Relaxed structures: GaAs0.9375P0.0625/AlP on GaAs0.1875P0.8125(001)

Each layer is strained to the substrate's lattice, and an alloy is one quasirandom cell.

Bulk GaAs0.9375P0.0625, strained in its (001) plane (GaAs0.9375P0.0625), relaxed in r2SCAN+rVV10:
{"group": "P-4m2", "cell": {"a": 7.744, "c": 11.558}, "sites": [["As", "1a", 0, 0, 0], ["As", "1b", 0.5, 0.5, 0], ["As", "1c", 0.5, 0.5, 0.5], ["As", "2g", 0, 0.5, 0.0001], ["As", "2g", 0, 0.5, 0.5001], ["As", "8l", 0.2488, 0.2492, 0.7489], ["Ga", "4j", 0, 0.2443, 0.6216], ["Ga", "4j", 0, 0.25, 0.1252], ["Ga", "4k", 0.2491, 0.5, 0.8741], ["Ga", "4k", 0.2497, 0.5, 0.3749], ["P", "1d", 0, 0, 0.5]]}

A superlattice of the two layers (24 Al, 23 As, 24 Ga and 25 P atoms), relaxed in r2SCAN:
96
Lattice="7.7442 0 0 0 7.7442 0 0 0 33.6879" pbc="T T T"
Ga 0 0.002 0.709
Ga 0 3.87 0.709
Ga 3.872 3.874 0.71
Ga 3.872 7.742 0.71
As 1.935 0.002 2.162
As 5.81 0.002 2.162
As 1.935 3.87 2.162
As 5.81 3.87 2.162
Ga 1.932 1.936 3.615
Ga 5.813 1.936 3.615
Ga 1.934 5.808 3.607
Ga 5.81 5.808 3.607
As 0 1.936 5.08
As 3.872 1.936 5.059
As 0 5.808 5.058
As 3.872 5.808 5.053
Ga 0 3.884 6.522
Ga 3.872 3.874 6.504
Ga 0 7.732 6.522
Ga 3.872 7.743 6.504
As 1.945 3.883 7.964
As 5.799 3.883 7.964
As 1.945 7.733 7.964
As 5.799 7.733 7.964
Ga 1.938 1.936 9.394
Ga 5.806 1.936 9.394
Ga 1.98 5.808 9.437
Ga 5.764 5.808 9.437
As 0 1.936 10.841
As 3.872 1.936 10.841
As 0 5.808 10.841
P 3.872 5.808 10.841
Ga 3.872 3.917 12.245
Ga 3.872 7.7 12.245
Ga 0 3.874 12.288
Ga 0 7.742 12.288
As 1.947 3.881 13.717
As 5.797 3.881 13.717
As 1.947 7.736 13.717
As 5.797 7.736 13.717
Ga 1.95 1.936 15.158
Ga 5.795 1.936 15.158
Ga 1.937 5.808 15.176
Ga 5.808 5.808 15.176
As 0 1.936 16.601
As 3.872 1.936 16.627
As 0 5.808 16.626
As 3.872 5.808 16.629
Al 0 0.006 18.07
Al 3.872 0 18.079
Al 0 3.866 18.07
Al 3.872 3.872 18.079
P 1.934 0.002 19.436
P 5.811 0.002 19.436
P 1.934 3.87 19.436
P 5.811 3.87 19.436
Al 1.935 1.936 20.801
Al 5.809 1.936 20.801
Al 1.934 5.808 20.797
Al 5.81 5.808 20.797
P 0 1.936 22.162
P 3.872 1.936 22.16
P 0 5.808 22.16
P 3.872 5.808 22.157
Al 0 0 23.522
Al 3.872 -0.001 23.52
Al 0 3.872 23.522
Al 3.872 3.873 23.52
P 1.937 0 24.882
P 5.808 0 24.882
P 1.937 3.872 24.882
P 5.808 3.872 24.882
Al 1.936 1.936 26.242
Al 5.808 1.936 26.242
Al 1.936 5.808 26.243
Al 5.808 5.808 26.243
P 0 1.936 27.602
P 3.872 1.936 27.604
P 0 5.808 27.604
P 3.872 5.808 27.603
Al 0 0 28.964
Al 3.872 0 28.965
Al 0 3.872 28.964
Al 3.872 3.872 28.965
P 1.936 0 30.325
P 5.808 0 30.325
P 1.936 3.872 30.325
P 5.808 3.872 30.325
Al 1.937 1.936 31.686
Al 5.807 1.936 31.686
Al 1.934 5.808 31.684
Al 5.811 5.808 31.684
P 0 1.936 33.038
P 3.872 1.936 33.041
P 0 5.808 33.041
P 3.872 5.808 33.039
